Relaxed structures from a DFT study of Ta on Ir's site at the 1/2⟨110⟩ edge dislocation in Ir (Fm-3m)

They can include metastable forms and reference structures, such as a clean host or a free molecule. Learned potentials proposed many of the starting structures, and made any amorphous part.

The defect in the perfect supercell (Ir287Ta), relaxed in PBEsol with the first 48 atoms held:
288
Lattice="21.6691 0 0 10.8345 19.9043 0 0 0 9.383" pbc="T T T"
Ir 5.417 6.635 0
Ir 8.126 6.635 0
Ir 10.835 6.635 0
Ir 13.543 6.635 0
Ir 9.48 2.212 0.782
Ir 17.606 8.846 0.782
Ir 20.315 8.846 0.782
Ir 23.023 8.846 0.782
Ir 20.315 15.481 0.782
Ir 8.126 4.423 1.564
Ir 10.835 4.423 1.564
Ir 18.96 11.058 1.564
Ir 21.669 11.058 1.564
Ir 9.48 0 2.346
Ir 6.772 6.635 2.346
Ir 9.48 6.635 2.346
Ir 12.189 6.635 2.346
Ir 20.315 13.27 2.346
Ir 16.252 8.846 3.128
Ir 18.96 8.846 3.128
Ir 21.669 8.846 3.128
Ir 24.378 8.846 3.128
Ir 9.48 4.423 3.91
Ir 20.315 11.058 3.91
Ir 5.417 6.635 4.692
Ir 8.126 6.635 4.692
Ir 10.835 6.635 4.692
Ir 13.543 6.635 4.692
Ir 9.48 2.212 5.473
Ir 17.606 8.846 5.473
Ir 20.315 8.846 5.473
Ir 23.023 8.846 5.473
Ir 20.315 15.481 5.473
Ir 8.126 4.423 6.255
Ir 10.835 4.423 6.255
Ir 18.96 11.058 6.255
Ir 21.669 11.058 6.255
Ir 9.48 0 7.037
Ir 6.772 6.635 7.037
Ir 9.48 6.635 7.037
Ir 12.189 6.635 7.037
Ir 20.315 13.27 7.037
Ir 16.252 8.846 7.819
Ir 18.96 8.846 7.819
Ir 21.669 8.846 7.819
Ir 24.378 8.846 7.819
Ir 9.48 4.423 8.601
Ir 20.315 11.058 8.601
Ir 0.001 0.003 0.001
Ir 2.709 0.001 0
Ir 5.42 0.002 0.001
Ir 8.128 0.001 0
Ir 10.833 0 0
Ir 13.54 0.003 0.001
Ir 16.251 0.001 0
Ir 18.959 0.002 0.001
Ir 16.251 6.637 0
Ir 18.961 6.636 0
Ir 21.668 6.636 0.001
Ir 24.378 6.636 0
Ir 8.126 13.269 0
Ir 10.834 13.269 0
Ir 13.542 13.27 -0.001
Ir 18.961 13.269 -0.001
Ir 21.669 13.269 0
Ir 24.377 13.269 -0.001
Ir 1.369 2.235 0.788
Ir 4.067 2.213 0.782
Ir 6.773 2.212 0.783
Ir 12.187 2.212 0.782
Ir 14.894 2.213 0.782
Ir 17.591 2.235 0.788
Ir 20.314 2.213 0.78
Ir 6.771 8.844 0.782
Ir 9.48 8.845 0.781
Ir 12.189 8.845 0.783
Ir 14.897 8.845 0.783
Ir 25.732 8.845 0.782
Ir 9.48 15.48 0.784
Ir 12.188 15.481 0.781
Ir 14.897 15.482 0.779
Ir 17.608 15.481 0.781
Ir 23.022 15.48 0.781
Ir 25.732 15.482 0.779
Ir 28.442 15.481 0.781
Ir 2.71 4.425 1.564
Ir 5.419 4.424 1.564
Ir 13.541 4.424 1.564
Ir 16.25 4.425 1.564
Ir 18.961 4.427 1.563
Ir 21.668 4.427 1.563
Ir 8.125 11.055 1.564
Ir 10.836 11.055 1.565
Ir 13.543 11.057 1.564
Ir 16.253 11.057 1.563
Ir 24.377 11.057 1.563
Ir 27.086 11.057 1.563
Ir 10.834 17.694 1.563
Ir 13.543 17.694 1.563
Ir 16.256 17.692 1.567
Ir 18.962 17.693 1.563
Ir 21.667 17.693 1.564
Ir 24.373 17.692 1.567
Ir 27.085 17.694 1.563
Ir 29.794 17.693 1.563
Ir 1.356 0.002 2.343
Ir 4.062 -0.001 2.344
Ir 6.773 0 2.346
Ir 12.187 0.001 2.346
Ir 14.898 0 2.344
Ir 17.605 0.003 2.342
Ir 20.314 -0.001 2.347
Ir 4.062 6.633 2.346
Ir 14.898 6.633 2.346
Ir 17.605 6.637 2.346
Ir 20.315 6.634 2.348
Ir 23.024 6.637 2.346
Ir 12.187 13.271 2.346
Ir 14.899 13.268 2.344
Ir 17.606 13.27 2.345
Ir 23.023 13.269 2.345
Ir 25.731 13.268 2.344
Ir 28.442 13.27 2.345
Ir 9.48 13.247 2.362
Ir 2.711 2.212 3.13
Ir 5.418 2.212 3.129
Ir 8.126 2.212 3.128
Ir 10.834 2.212 3.128
Ir 13.542 2.212 3.128
Ir 16.249 2.212 3.13
Ir 18.959 2.212 3.122
Ir 21.671 2.212 3.122
Ir 5.418 8.847 3.128
Ir 8.126 8.845 3.128
Ir 10.835 8.844 3.128
Ir 13.543 8.847 3.128
Ir 10.835 15.483 3.131
Ir 13.544 15.48 3.125
Ir 16.253 15.481 3.127
Ir 18.96 15.481 3.127
Ir 21.669 15.481 3.127
Ir 24.376 15.48 3.127
Ir 27.085 15.481 3.125
Ir 29.795 15.483 3.131
Ir 4.064 4.424 3.911
Ir 6.772 4.423 3.91
Ir 12.188 4.423 3.91
Ir 14.896 4.424 3.911
Ir 17.606 4.424 3.909
Ir 20.315 4.425 3.908
Ir 23.024 4.423 3.909
Ir 6.771 11.058 3.91
Ir 9.48 11.056 3.911
Ir 12.19 11.057 3.91
Ir 14.899 11.057 3.909
Ir 17.607 11.058 3.909
Ir 23.023 11.058 3.909
Ir 25.731 11.057 3.908
Ir 12.217 17.692 3.91
Ir 14.906 17.693 3.91
Ir 17.61 17.693 3.91
Ir 20.315 17.693 3.91
Ir 23.019 17.692 3.909
Ir 25.724 17.692 3.909
Ir 28.413 17.693 3.909
Ir 31.149 17.693 3.909
Ir 0 -0.002 4.689
Ir 2.71 0 4.694
Ir 5.419 0.001 4.692
Ir 8.126 0.001 4.692
Ir 10.835 0.001 4.692
Ir 13.542 0 4.692
Ir 16.251 0.001 4.694
Ir 16.252 6.634 4.692
Ir 18.96 6.636 4.691
Ir 21.669 6.636 4.691
Ir 24.377 6.634 4.691
Ir 8.124 13.269 4.697
Ir 10.837 13.269 4.697
Ir 13.546 13.269 4.689
Ir 16.253 13.269 4.691
Ir 18.961 13.27 4.691
Ir 21.669 13.27 4.691
Ir 24.377 13.269 4.691
Ir 27.084 13.269 4.689
Ir 29.795 19.902 4.688
Ir 1.353 2.211 5.474
Ir 4.064 2.213 5.475
Ir 6.772 2.212 5.474
Ir 12.189 2.212 5.474
Ir 14.896 2.213 5.475
Ir 17.608 2.21 5.473
Ir 20.315 2.233 5.457
Ir 6.771 8.844 5.473
Ir 9.48 8.847 5.471
Ir 12.19 8.845 5.473
Ir 14.897 8.848 5.473
Ir 25.733 8.848 5.473
Ir 9.481 15.482 5.472
Ir 12.19 15.478 5.477
Ir 14.897 15.481 5.475
Ir 17.608 15.48 5.473
Ir 23.022 15.481 5.473
Ir 25.733 15.482 5.475
Ir 28.44 15.479 5.476
Ir 2.709 4.424 6.256
Ir 5.418 4.424 6.256
Ir 13.543 4.424 6.256
Ir 16.252 4.423 6.256
Ir 18.959 4.426 6.255
Ir 21.67 4.426 6.255
Ir 8.127 11.054 6.256
Ir 10.834 11.054 6.257
Ir 13.545 11.056 6.255
Ir 16.254 11.057 6.255
Ir 24.376 11.057 6.255
Ir 27.085 11.056 6.255
Ir 10.836 17.693 6.256
Ir 13.545 17.692 6.256
Ir 16.257 17.693 6.253
Ir 18.963 17.693 6.255
Ir 21.668 17.693 6.256
Ir 24.373 17.693 6.252
Ir 27.086 17.692 6.256
Ir 29.796 17.692 6.256
Ir 1.354 0.001 7.038
Ir 4.063 -0.001 7.04
Ir 6.773 0.001 7.038
Ir 12.187 0 7.037
Ir 14.898 -0.001 7.04
Ir 17.607 0 7.038
Ir 20.315 0.001 7.035
Ir 4.063 6.636 7.037
Ir 14.898 6.636 7.037
Ir 17.606 6.636 7.037
Ir 20.315 6.635 7.038
Ir 23.024 6.637 7.037
Ir 12.204 13.245 7.031
Ir 28.426 13.246 7.031
Ir 9.481 13.268 7.039
Ir 14.902 13.268 7.037
Ir 17.608 13.268 7.037
Ir 23.022 13.269 7.036
Ir 25.728 13.268 7.037
Ir 2.708 2.211 7.82
Ir 5.418 2.212 7.82
Ir 8.126 2.212 7.819
Ir 10.834 2.212 7.82
Ir 13.542 2.212 7.82
Ir 16.253 2.211 7.82
Ir 18.961 2.212 7.819
Ir 21.669 2.212 7.819
Ir 5.417 8.845 7.819
Ir 8.127 8.845 7.819
Ir 10.834 8.845 7.819
Ir 13.544 8.845 7.819
Ir 10.836 15.479 7.819
Ir 13.544 15.48 7.819
Ir 16.255 15.478 7.818
Ir 18.962 15.481 7.819
Ir 21.668 15.481 7.819
Ir 24.375 15.479 7.818
Ir 27.086 15.48 7.819
Ir 29.794 15.479 7.818
Ir 4.064 4.424 8.601
Ir 6.772 4.423 8.601
Ir 12.188 4.423 8.601
Ir 14.897 4.424 8.6
Ir 17.606 4.428 8.599
Ir 20.315 4.42 8.6
Ir 23.024 4.427 8.599
Ir 6.771 11.054 8.603
Ir 9.48 11.06 8.602
Ir 12.19 11.053 8.603
Ir 14.898 11.057 8.602
Ir 17.607 11.057 8.601
Ir 23.023 11.058 8.601
Ir 25.731 11.057 8.601
Ir 12.191 17.693 8.601
Ir 14.923 17.693 8.6
Ir 17.605 17.692 8.601
Ir 20.315 17.693 8.601
Ir 23.024 17.693 8.601
Ir 25.707 17.692 8.602
Ir 28.438 17.693 8.601
Ta 31.149 17.693 8.601
Ir 16.253 13.269 9.382
Ir 27.088 13.27 9.382
